Relaxed structures from a DFT study of interstitial C near the interface of SiO2 on the polar faces of 4H-SiC

They can include metastable forms and reference structures, such as a clean host or a free molecule. Learned potentials proposed many of the starting structures, and made any amorphous part.

A periodic cell (C92H8O63Si120, charge +2), relaxed in r2SCAN:
283
Lattice="11.0972 0 0 -0.4268 11.089 0 -0.8096 0.6209 25.9901" pbc="T T T"
C 4.098 4.601 0.332
C 0.91 5.276 0.48
Si 2.706 5.84 0.519
C 3.175 7.671 0.483
C 4.929 1.645 0.615
C 6.152 6.871 0.638
C 10.842 0.123 0.734
C 7.941 1.046 0.718
C 1.878 2.381 0.718
C 9.988 3.059 0.745
C 8.272 9.032 0.676
C 2.316 10.564 0.71
C 7.017 3.899 0.763
C 9.169 6.068 0.776
C 0.174 8.302 0.758
C 5.293 9.818 0.758
Si 3.617 2.896 1.169
Si 5.727 5.15 1.236
Si 7.026 10.327 1.241
Si 1.45 0.66 1.343
Si 6.584 2.182 1.336
Si 0.594 3.578 1.309
Si -0.225 6.589 1.348
Si 7.846 7.331 1.318
Si 4.876 8.081 1.276
Si 1.884 8.825 1.279
Si 9.973 9.513 1.347
Si 4.027 11.049 1.329
Si 8.727 4.323 1.365
Si 9.62 1.372 1.462
C 2.686 5.809 2.303
C 3.617 2.916 3.135
C 1.467 0.68 3.23
C 6.583 2.166 3.223
C 0.617 3.627 3.219
C 8.737 4.365 3.24
C 5.713 5.125 3.17
C -0.211 6.572 3.238
C 7.865 7.325 3.206
C 4.87 8.077 3.189
C 1.907 8.81 3.199
C 9.997 9.53 3.233
C 7.029 10.325 3.167
C 4.032 11.04 3.214
C 9.592 1.398 3.301
C 2.772 5.876 3.547
Si 3.186 1.168 3.844
Si 5.309 3.394 3.846
Si 7.452 5.599 3.843
Si 6.602 8.598 3.824
Si 6.168 0.44 3.852
Si 0.191 1.892 3.899
Si 8.292 2.64 3.881
Si 2.295 3.95 3.928
Si 10.438 4.852 3.884
Si 9.565 7.817 3.863
Si 3.606 9.321 3.863
Si 0.607 10.052 3.865
Si 8.721 10.761 3.884
Si 4.633 6.409 3.952
Si 1.36 7.218 3.966
C 6.168 0.426 5.742
C 3.184 1.182 5.746
C 5.309 3.392 5.742
C 7.44 5.602 5.733
C 9.582 7.812 5.748
C 6.588 8.577 5.723
C 0.196 1.909 5.774
C 8.295 2.64 5.757
C 2.336 4.114 5.777
C 10.443 4.86 5.759
C 4.48 6.362 5.788
C 1.472 7.103 5.798
C 3.606 9.311 5.754
C 0.621 10.042 5.758
C 8.723 10.763 5.762
Si 1.478 0.682 6.405
Si 9.573 1.402 6.388
Si 6.588 2.142 6.384
Si 3.628 2.882 6.419
Si 0.613 3.628 6.41
Si 8.724 4.364 6.378
Si 5.75 5.104 6.4
Si 2.761 5.856 6.422
Si -0.247 6.583 6.403
Si 7.861 7.336 6.366
Si 4.895 8.104 6.41
Si 1.908 8.837 6.424
Si 10.006 9.542 6.398
Si 7.017 10.291 6.399
Si 4.04 11.038 6.398
C 8.729 4.365 8.246
C 7.86 7.341 8.234
C 1.477 0.681 8.287
C 9.576 1.4 8.253
C 6.581 2.135 8.259
C 3.615 2.893 8.297
C 0.638 3.637 8.269
C 5.73 5.117 8.261
C 2.757 5.852 8.292
C -0.22 6.59 8.259
C 4.887 8.08 8.282
C 1.906 8.813 8.292
C 10.01 9.543 8.275
C 7.014 10.289 8.283
C 4.034 11.032 8.286
Si 9.154 6.121 8.846
Si 7.875 0.925 8.928
Si 1.907 2.408 8.943
Si 10.032 3.112 8.868
Si 6.996 3.861 8.859
Si 4.035 4.615 8.943
Si 1.046 5.354 8.935
Si 6.167 6.842 8.91
Si 3.188 7.581 8.941
Si 0.192 8.313 8.919
Si 8.295 9.056 8.914
Si 5.311 9.8 8.942
Si 2.331 10.54 8.934
Si -0.666 11.275 8.918
Si 4.887 1.659 8.959
C 10.047 3.102 10.721
C 6.984 3.854 10.701
C 9.158 6.126 10.686
C 7.877 0.929 10.831
C 1.905 2.417 10.837
C 4.036 4.618 10.836
C 1.049 5.351 10.831
C 6.165 6.838 10.796
C 3.191 7.576 10.833
C 0.19 8.304 10.799
C 8.294 9.052 10.802
C 5.309 9.793 10.835
C 2.325 10.534 10.811
C -0.67 11.282 10.803
C 4.88 1.658 10.876
Si 8.73 4.361 11.127
Si 1.469 0.683 11.428
Si 5.771 5.1 11.413
Si -0.261 6.569 11.42
Si 7.88 7.307 11.412
Si 1.893 8.809 11.438
Si 10.011 9.552 11.415
Si 9.585 1.432 11.473
Si 6.606 2.169 11.473
Si 3.6 2.907 11.52
Si 0.6 3.628 11.477
Si 2.763 5.852 11.478
Si 4.901 8.069 11.486
Si 7.021 10.287 11.459
Si 4.02 11.006 11.498
C 8.737 4.344 12.847
C 1.474 0.683 13.278
C 5.814 5.085 13.287
C -0.288 6.54 13.314
C 7.899 7.277 13.301
C 1.875 8.803 13.305
C 10.014 9.566 13.279
C 7.02 10.284 13.341
C 9.583 1.458 13.445
C 6.618 2.18 13.399
C 0.562 3.631 13.421
C 2.781 5.865 13.375
C 4.918 8.059 13.42
C 4.016 10.985 13.408
C 3.582 2.925 13.47
Si 7.635 5.444 13.824
Si 8.354 2.884 13.907
Si 10.194 4.799 13.875
Si 4.553 6.303 13.947
Si 1.418 7.08 13.917
Si 9.595 7.822 13.87
Si 0.616 10.051 13.905
Si 6.165 0.429 13.979
Si 3.162 1.152 13.978
Si 0.225 1.879 14.012
Si 5.346 3.416 13.983
Si 6.661 8.533 13.986
Si 3.553 9.22 14.049
Si 8.727 10.783 13.952
Si 2.245 4.199 14.057
C 8.718 4.413 15.171
H 1.254 7.155 15.363
O 9.54 7.956 15.498
O 0.671 10.219 15.547
O 6.036 0.421 15.589
O 2.96 1.034 15.607
O 5.504 3.622 15.612
O 4.788 6.161 15.572
O 6.99 8.569 15.615
O 8.733 10.527 15.582
O 0.432 1.667 15.669
O 1.99 4.477 15.667
O 3.32 8.937 15.658
Si 1.535 0.551 16.24
Si 8.488 9.016 16.156
H 8.698 4.454 16.257
Si 5.179 4.91 16.544
H 10.405 1.74 17.11
Si 2.39 5.125 17.109
O 2.429 6.74 17.106
Si 3.08 8.231 17.119
Si 6.224 0.726 17.152
O 7.447 1.772 17.291
O 3.87 4.563 17.427
O 6.271 5.269 17.673
O 8.759 8.959 17.722
O 4.892 1.419 17.776
O 4.552 8.15 17.768
O 1.229 11.505 17.838
O 6.102 10.38 17.855
O 10.009 1.505 17.961
O 2.102 9.1 18.072
O 1.48 4.553 18.32
Si 8.596 2.137 18.368
O 8.719 3.757 18.505
Si 5.586 9.042 18.617
O 8.951 6.464 18.687
Si 8.392 7.967 18.941
Si 1.477 10.316 18.939
O 6.781 8.045 19.051
Si 4.559 2.193 19.164
O 2.992 2.573 19.274
Si 5.882 5.022 19.27
O 5.486 3.465 19.431
Si 8.7 5.06 19.468
Si 1.871 3.664 19.629
O 0.054 10.004 19.628
O 8.129 1.435 19.756
H 4.834 5.916 19.752
O 4.835 9.536 19.945
O 7.235 5.212 20.143
O 0.522 2.954 20.184
O 2.488 10.648 20.185
O 4.951 1.148 20.331
O 9.056 8.551 20.285
O 9.805 4.847 20.628
Si 4.048 10.733 20.656
Si 10.084 9.684 20.791
O 2.416 4.625 20.855
Si 8.651 1.145 21.247
Si -0.529 3.567 21.263
O 9.237 10.967 21.293
O 9.504 2.451 21.713
O 1.023 6.669 21.75
Si 1.623 5.21 22.135
O -0.216 9.041 22.063
O 7.345 0.902 22.201
O 4.533 10.585 22.205
O 0.387 4.188 22.482
Si 0.157 7.63 22.712
Si 5.618 11.469 23.027
O 9.885 6.835 23.14
O 2.542 5.457 23.467
O 5.179 1.472 23.813
O 8.647 4.466 24.039
O 1.137 7.895 24.019
O 4.264 3.675 24.123
O 5.123 6.027 24.203
O 3.949 8.222 24.184
O 6.7 8.259 24.23
O 2.359 10.187 24.206
O 9.712 2.062 24.299
Si 9.436 5.875 24.346
O 8.722 10.383 24.316
O 6.164 10.651 24.308
O -0.016 11.303 24.295
O 2.598 1.663 24.363
Si 3.777 5.137 24.453
Si 2.451 8.641 24.619
Si 4.095 2.202 24.704
Si 5.332 7.543 24.739
Si 7.329 9.678 24.804
Si 1.485 11.374 24.844
Si 9.613 11.659 24.85
Si 8.722 3.139 25
O -0.267 5.514 25.131
O 7.38 2.16 25.312
O 8.507 6.791 25.319
H 0.985 3.005 25.613
H 6.243 4.499 25.658
H -0.662 8.898 25.651
H 4.463 10.456 25.654

A periodic cell (C92H8O63Si120, charge +2), relaxed in r2SCAN:
283
Lattice="11.0972 0 0 -0.4268 11.089 0 -0.8096 0.6209 25.9901" pbc="T T T"
C 4.092 4.574 0.36
C 0.898 5.251 0.518
C 4.929 1.612 0.607
C 3.15 7.59 0.558
C 10.836 0.104 0.736
C 7.933 1.024 0.714
C 1.874 2.36 0.716
C 9.973 3.035 0.738
Si 2.699 5.763 0.683
C 6.147 6.849 0.655
C 8.264 9.015 0.68
C 2.309 10.537 0.723
C 7.01 3.881 0.769
C 9.162 6.053 0.785
C 0.167 8.283 0.77
C 5.283 9.788 0.758
Si 3.623 2.861 1.158
Si 5.721 5.131 1.25
Si 7.016 10.307 1.239
Si 1.444 0.64 1.343
Si 6.579 2.164 1.333
Si 0.571 3.549 1.295
Si 7.84 7.315 1.325
Si 4.865 8.054 1.289
Si 1.878 8.796 1.297
Si 4.023 11.024 1.328
Si 8.72 4.307 1.364
Si -0.231 6.572 1.361
Si 9.966 9.496 1.35
Si 9.611 1.351 1.458
C 2.611 5.426 2.536
C 3.633 2.874 3.119
C 1.461 0.675 3.231
C 6.581 2.161 3.223
C 0.574 3.592 3.204
C 8.733 4.358 3.241
C 5.709 5.125 3.182
C -0.206 6.568 3.249
C 7.866 7.319 3.214
C 4.888 8.099 3.198
C 1.903 8.835 3.211
C 9.992 9.522 3.239
C 7.028 10.324 3.167
C 4.035 11.032 3.216
C 9.581 1.386 3.299
C 2.853 6.198 3.501
Si 3.184 1.146 3.846
Si 5.31 3.392 3.849
Si 2.272 3.893 3.84
Si 7.452 5.593 3.849
Si 6.615 8.603 3.833
Si 6.167 0.438 3.855
Si 0.175 1.871 3.903
Si 8.289 2.635 3.882
Si 10.432 4.849 3.886
Si 9.564 7.81 3.872
Si 3.609 9.326 3.873
Si 0.596 10.058 3.873
Si 8.717 10.754 3.888
Si 4.671 6.441 3.976
Si 1.345 7.258 3.993
C 6.167 0.426 5.745
C 3.181 1.184 5.745
C 5.311 3.395 5.742
C 2.339 4.143 5.7
C 7.443 5.602 5.739
C 6.591 8.581 5.73
C 0.195 1.91 5.774
C 8.294 2.639 5.759
C 10.441 4.863 5.759
C 4.494 6.369 5.805
C 1.462 7.114 5.815
C 9.58 7.814 5.756
C 3.604 9.313 5.763
C 0.617 10.047 5.765
C 8.722 10.765 5.766
Si 1.476 0.685 6.41
Si 9.572 1.404 6.392
Si 6.587 2.143 6.387
Si 3.623 2.896 6.397
Si 0.62 3.638 6.389
Si 8.724 4.364 6.381
Si 5.754 5.105 6.409
Si 2.763 5.867 6.402
Si -0.25 6.586 6.414
Si 7.861 7.337 6.373
Si 4.899 8.109 6.421
Si 1.905 8.844 6.435
Si 10.004 9.543 6.405
Si 7.017 10.294 6.406
Si 4.039 11.041 6.403
C 8.73 4.367 8.249
C 7.86 7.343 8.241
C 1.477 0.685 8.289
C 9.576 1.403 8.256
C 6.581 2.138 8.261
C 3.609 2.9 8.282
C 0.645 3.641 8.254
C 5.733 5.118 8.268
C 2.757 5.853 8.28
C -0.223 6.591 8.267
C 4.888 8.085 8.29
C 1.905 8.818 8.3
C 10.009 9.546 8.281
C 7.014 10.293 8.289
C 4.033 11.036 8.29
Si 7.875 0.929 8.932
Si 1.907 2.413 8.938
Si 10.037 3.116 8.864
Si 6.997 3.862 8.863
Si 4.034 4.619 8.939
Si 1.048 5.357 8.931
Si 9.153 6.122 8.852
Si 6.167 6.844 8.916
Si 3.188 7.582 8.941
Si 0.191 8.315 8.925
Si 8.294 9.058 8.92
Si 5.311 9.805 8.949
Si 2.331 10.544 8.939
Si -0.667 11.278 8.922
Si 4.883 1.665 8.955
C 10.051 3.105 10.718
C 6.986 3.856 10.704
C 9.157 6.128 10.691
C 7.878 0.932 10.835
C 1.906 2.421 10.835
C 4.036 4.62 10.834
C 1.05 5.353 10.829
C 6.165 6.84 10.801
C 3.191 7.578 10.834
C 0.19 8.306 10.804
C 8.294 9.055 10.807
C 5.308 9.797 10.84
C 2.325 10.537 10.815
C -0.67 11.284 10.806
C 4.879 1.662 10.874
Si 8.732 4.362 11.129
Si 1.469 0.687 11.43
Si 5.771 5.101 11.415
Si -0.261 6.571 11.422
Si 7.88 7.309 11.417
Si 1.893 8.811 11.441
Si 10.011 9.554 11.42
Si 9.586 1.435 11.475
Si 6.605 2.172 11.475
Si 3.599 2.91 11.52
Si 0.602 3.631 11.477
Si 2.763 5.854 11.478
Si 4.901 8.071 11.49
Si 7.021 10.29 11.465
Si 4.019 11.01 11.501
C 8.738 4.345 12.849
C 1.475 0.686 13.28
C 5.814 5.086 13.289
C -0.287 6.542 13.316
C 7.9 7.278 13.305
C 1.876 8.805 13.307
C 10.014 9.568 13.283
C 7.02 10.287 13.346
C 9.583 1.46 13.447
C 6.618 2.182 13.401
C 0.563 3.633 13.421
C 2.782 5.867 13.376
C 4.918 8.061 13.423
C 4.016 10.988 13.411
C 3.581 2.928 13.472
Si 7.635 5.445 13.825
Si 8.354 2.885 13.91
Si 10.194 4.8 13.878
Si 4.553 6.304 13.949
Si 1.419 7.081 13.919
Si 9.595 7.824 13.874
Si 0.617 10.054 13.907
Si 6.164 0.432 13.984
Si 3.162 1.154 13.982
Si 0.226 1.881 14.015
Si 5.345 3.417 13.985
Si 6.662 8.534 13.99
Si 8.728 10.785 13.957
Si 2.245 4.201 14.059
Si 3.554 9.222 14.052
C 8.718 4.415 15.174
H 1.256 7.156 15.365
O 9.54 7.958 15.501
O 0.672 10.222 15.549
O 6.034 0.425 15.594
O 2.96 1.036 15.611
O 5.504 3.623 15.614
O 4.789 6.161 15.575
O 6.99 8.571 15.619
O 8.733 10.528 15.586
O 0.433 1.669 15.672
O 1.989 4.479 15.669
O 3.32 8.938 15.661
Si 1.534 0.553 16.244
Si 8.488 9.017 16.16
H 8.697 4.456 16.259
Si 5.178 4.91 16.548
H 10.406 1.749 17.111
Si 2.389 5.125 17.113
O 2.429 6.74 17.108
Si 3.08 8.231 17.122
Si 6.224 0.727 17.157
O 7.447 1.772 17.296
O 3.869 4.562 17.43
O 6.269 5.268 17.677
O 8.759 8.958 17.726
O 4.892 1.418 17.784
O 4.553 8.149 17.77
O 1.227 11.504 17.842
O 6.103 10.379 17.856
O 10.011 1.51 17.961
O 2.102 9.1 18.074
O 1.48 4.553 18.324
Si 8.597 2.137 18.371
O 8.715 3.757 18.511
Si 5.585 9.042 18.62
O 8.95 6.463 18.691
Si 8.392 7.967 18.946
Si 1.476 10.314 18.943
O 6.78 8.045 19.055
Si 4.557 2.192 19.172
O 2.991 2.574 19.28
Si 5.881 5.021 19.274
O 5.487 3.463 19.436
Si 8.699 5.06 19.474
Si 1.87 3.666 19.636
O 0.055 9.996 19.635
O 8.134 1.429 19.758
H 4.832 5.914 19.756
O 4.834 9.538 19.946
O 7.233 5.213 20.148
O 0.521 2.954 20.189
O 2.486 10.648 20.188
O 4.948 1.147 20.341
O 9.053 8.551 20.291
O 9.804 4.846 20.632
Si 4.045 10.731 20.662
Si 10.087 9.677 20.8
O 2.413 4.627 20.861
Si 8.656 1.14 21.249
Si -0.53 3.566 21.268
O 9.246 10.966 21.299
O 9.501 2.45 21.716
O 1.017 6.668 21.758
Si 1.62 5.211 22.144
O -0.222 9.031 22.074
O 7.349 0.885 22.199
O 4.528 10.577 22.211
O 0.386 4.185 22.488
Si 0.145 7.619 22.726
Si 5.62 11.461 23.025
O 9.872 6.819 23.14
O 2.536 5.464 23.474
O 5.193 1.485 23.795
O 8.66 4.452 24.046
O 1.101 7.867 24.047
O 4.21 3.657 24.134
O 5.122 5.99 24.228
O 3.917 8.163 24.226
O 6.677 8.241 24.241
O 9.703 2.034 24.298
O 2.35 10.117 24.266
O 8.713 10.357 24.32
O 6.158 10.641 24.309
O -0.019 11.272 24.303
O 2.606 1.601 24.355
Si 9.444 5.865 24.359
Si 3.754 5.127 24.473
Si 4.09 2.175 24.696
Si 2.419 8.566 24.681
Si 5.319 7.511 24.758
Si 7.316 9.659 24.808
Si 1.482 11.327 24.857
Si 9.607 11.633 24.85
Si 8.713 3.117 24.995
O -0.252 5.537 25.145
O 7.37 2.14 25.309
O 8.502 6.777 25.327
H 0.984 2.982 25.61
H 6.232 4.49 25.663
H -0.661 8.878 25.663
H 4.451 10.427 25.654

A periodic cell (C92H8O63Si120, charge +2), relaxed in r2SCAN:
283
Lattice="11.0972 0 0 -0.4268 11.089 0 -0.8096 0.6209 25.9901" pbc="T T T"
Si 0.547 3.559 0.183
C 1.906 2.347 0.497
C 4.043 4.645 0.513
C 4.913 1.626 0.632
C 9.928 3.019 0.592
C 10.828 0.107 0.712
C 6.139 6.859 0.697
C 3.122 7.596 0.653
C 8.254 9.026 0.686
C 2.29 10.553 0.725
C 7.903 1.014 0.75
C 7.01 3.885 0.787
C 9.201 6.035 0.754
C 0.178 8.262 0.799
C 5.268 9.805 0.766
Si 3.608 2.907 1.184
C 1.014 5.165 1.242
Si 1.429 0.677 1.304
Si 8.734 4.307 1.341
Si 5.735 5.137 1.308
Si 2.852 5.87 1.302
Si 7.845 7.32 1.321
Si 4.862 8.084 1.335
Si 6.999 10.309 1.272
Si 4.007 11.041 1.346
Si 9.619 1.37 1.419
Si 6.564 2.171 1.364
Si 1.879 8.826 1.352
Si 9.958 9.504 1.357
Si -0.289 6.619 1.49
C 0.812 4.346 2.251
C 3.604 2.924 3.139
C 1.463 0.724 3.203
C 6.583 2.173 3.241
C 8.744 4.375 3.233
C 5.729 5.136 3.206
C 2.816 5.903 3.218
C 7.878 7.339 3.216
C 4.882 8.107 3.22
C 1.898 8.839 3.235
C 9.991 9.564 3.239
C 7.025 10.337 3.185
C 4.021 11.06 3.228
C 9.597 1.44 3.271
C 0.632 3.669 3.344
C -0.248 6.64 3.329
Si 6.594 8.601 3.841
Si 6.159 0.449 3.867
Si 3.181 1.203 3.854
Si 0.184 1.86 3.922
Si 8.288 2.658 3.889
Si 5.319 3.409 3.854
Si 2.506 4.203 3.928
Si 7.432 5.624 3.857
Si 4.499 6.399 3.887
Si 1.501 7.127 3.902
Si 9.556 7.873 3.916
Si 3.607 9.338 3.878
Si 0.609 10.064 3.872
Si 8.715 10.789 3.884
Si 10.327 4.985 3.983
C 5.309 3.41 5.748
C 7.448 5.624 5.745
C 6.595 8.595 5.736
C 6.166 0.444 5.753
C 3.181 1.204 5.753
C 0.2 1.937 5.773
C 8.297 2.663 5.763
C 2.354 4.161 5.775
C 10.439 4.889 5.805
C 4.472 6.381 5.765
C 1.493 7.11 5.774
C 9.579 7.851 5.784
C 3.609 9.333 5.765
C 0.62 10.071 5.763
C 8.724 10.797 5.763
Si 1.485 0.701 6.416
Si 9.572 1.428 6.399
Si 6.584 2.161 6.392
Si 3.627 2.907 6.423
Si 0.64 3.657 6.41
Si 8.71 4.384 6.406
Si 5.737 5.139 6.392
Si 2.776 5.897 6.428
Si -0.217 6.634 6.413
Si 7.862 7.36 6.387
Si 4.894 8.107 6.403
Si 1.91 8.843 6.412
Si 10.008 9.577 6.414
Si 7.017 10.31 6.406
Si 4.038 11.054 6.406
C 1.479 0.705 8.294
C 9.581 1.424 8.261
C 6.585 2.156 8.266
C 3.617 2.914 8.302
C 0.646 3.658 8.268
C 8.732 4.386 8.263
C 5.733 5.138 8.261
C 2.763 5.875 8.303
C -0.212 6.615 8.268
C 7.863 7.361 8.251
C 4.891 8.098 8.283
C 1.908 8.832 8.29
C 10.013 9.571 8.288
C 7.019 10.311 8.29
C 4.037 11.053 8.293
Si 7.878 0.947 8.936
Si 10.04 3.134 8.876
Si 6.994 3.883 8.867
Si 4.04 4.638 8.948
Si 1.055 5.379 8.941
Si 9.161 6.145 8.855
Si 6.167 6.861 8.917
Si 3.193 7.603 8.945
Si 0.199 8.338 8.928
Si 8.299 9.077 8.924
Si 5.314 9.817 8.945
Si 2.334 10.557 8.937
Si -0.662 11.298 8.93
Si 4.889 1.678 8.965
Si 1.913 2.429 8.95
C 10.055 3.121 10.728
C 6.989 3.872 10.708
C 9.164 6.144 10.694
C 7.884 0.949 10.839
C 1.911 2.437 10.845
C 4.042 4.636 10.842
C 1.055 5.369 10.837
C 6.169 6.856 10.804
C 3.196 7.597 10.839
C 0.196 8.324 10.807
C 8.3 9.071 10.81
C 5.314 9.812 10.84
C 2.329 10.553 10.815
C -0.665 11.303 10.813
C 4.886 1.677 10.882
Si 8.736 4.38 11.133
Si 1.475 0.702 11.436
Si 5.776 5.118 11.42
Si -0.255 6.588 11.426
Si 7.885 7.325 11.418
Si 1.899 8.828 11.445
Si 10.016 9.57 11.423
Si 9.591 1.451 11.483
Si 6.611 2.187 11.48
Si 3.606 2.925 11.527
Si 0.607 3.647 11.486
Si 2.769 5.872 11.483
Si 4.906 8.088 11.492
Si 7.026 10.304 11.465
Si 4.024 11.024 11.502
C 8.744 4.359 12.854
C 1.481 0.7 13.287
C 5.821 5.101 13.293
C -0.28 6.556 13.319
C 7.906 7.293 13.306
C 1.882 8.819 13.313
C 10.02 9.582 13.287
C 7.028 10.3 13.346
C 6.625 2.195 13.407
C 0.57 3.648 13.43
C 2.789 5.882 13.381
C 4.925 8.077 13.426
C 4.021 11.001 13.413
C 9.589 1.474 13.455
C 3.589 2.94 13.479
Si 7.642 5.46 13.829
Si 8.36 2.901 13.915
Si 10.201 4.816 13.882
Si 1.425 7.096 13.923
Si 9.601 7.838 13.875
Si 0.622 10.067 13.912
Si 6.171 0.441 13.981
Si 3.168 1.166 13.989
Si 0.232 1.895 14.023
Si 5.353 3.432 13.99
Si 4.561 6.32 13.952
Si 6.668 8.548 13.992
Si 8.733 10.798 13.961
Si 2.255 4.215 14.061
Si 3.561 9.237 14.056
C 8.724 4.431 15.178
H 1.259 7.171 15.368
O 9.548 7.968 15.503
O 6.042 0.409 15.59
O 2.964 1.042 15.62
O 5.516 3.639 15.619
O 4.806 6.181 15.578
O 6.997 8.58 15.621
O 0.675 10.23 15.555
O 8.738 10.537 15.591
O 0.44 1.679 15.68
O 2.01 4.488 15.672
O 3.335 8.957 15.668
Si 8.495 9.025 16.163
Si 1.538 0.559 16.252
H 8.704 4.471 16.263
Si 5.199 4.93 16.549
H 10.426 1.741 17.119
Si 2.411 5.143 17.108
O 2.441 6.757 17.1
Si 3.091 8.246 17.125
Si 6.239 0.711 17.15
O 7.46 1.758 17.282
O 3.892 4.588 17.435
O 6.294 5.287 17.676
O 8.768 8.955 17.73
O 4.909 1.405 17.775
O 4.557 8.159 17.788
O 6.12 10.371 17.862
O 1.216 11.502 17.852
O 10.019 1.484 17.959
O 2.107 9.107 18.079
O 1.506 4.572 18.32
Si 8.606 2.114 18.363
O 8.724 3.734 18.5
Si 5.601 9.04 18.634
O 8.965 6.446 18.67
Si 8.406 7.948 18.939
Si 1.481 10.315 18.953
O 6.795 8.036 19.06
Si 4.593 2.19 19.158
O 3.033 2.585 19.258
Si 5.911 5.02 19.271
O 5.533 3.456 19.411
Si 8.722 5.042 19.456
Si 1.911 3.672 19.615
O 8.14 1.395 19.745
O 0.082 9.976 19.683
H 4.859 5.9 19.768
O 4.865 9.543 19.97
O 0.564 2.925 20.124
O 7.265 5.206 20.146
O 2.506 10.662 20.181
O 4.98 1.151 20.332
O 9.078 8.509 20.289
O 9.839 4.814 20.601
Si 4.06 10.742 20.662
O 2.448 4.629 20.849
Si -1.001 9.635 20.826
Si 8.669 1.111 21.234
Si -0.487 3.522 21.206
O 9.236 10.92 21.311
O 9.547 2.41 21.67
O 1.009 6.64 21.765
Si 1.639 5.188 22.135
O -0.252 8.976 22.123
O 7.362 0.895 22.2
O 4.509 10.611 22.224
O 0.438 4.113 22.421
Si 0.109 7.546 22.749
Si 5.616 11.494 23.017
O 9.828 6.712 23.086
O 2.501 5.469 23.496
O 5.222 1.578 23.747
O 8.354 4.398 23.961
O 1.005 7.735 24.127
Si 9.357 5.692 24.227
O 2.681 1.474 24.32
O 9.53 1.995 24.256
O 4.071 3.679 24.258
O 5.068 5.965 24.315
O 3.846 8.111 24.297
O 6.646 8.215 24.297
O 2.212 9.981 24.293
O 8.698 10.325 24.322
O 6.134 10.641 24.293
O -0.044 11.359 24.288
Si 3.655 5.168 24.58
Si 4.099 2.163 24.713
O -0.359 4.981 24.775
Si 5.272 7.496 24.814
Si 2.326 8.446 24.762
Si 7.284 9.657 24.814
Si 9.564 11.629 24.827
Si 8.48 3.058 24.902
Si 1.459 11.269 24.855
O 7.202 2.089 25.321
O 8.66 6.699 25.317
H 1.369 2.67 25.461
H 6.206 4.505 25.682
H -0.661 8.819 25.695
H 4.436 10.43 25.661
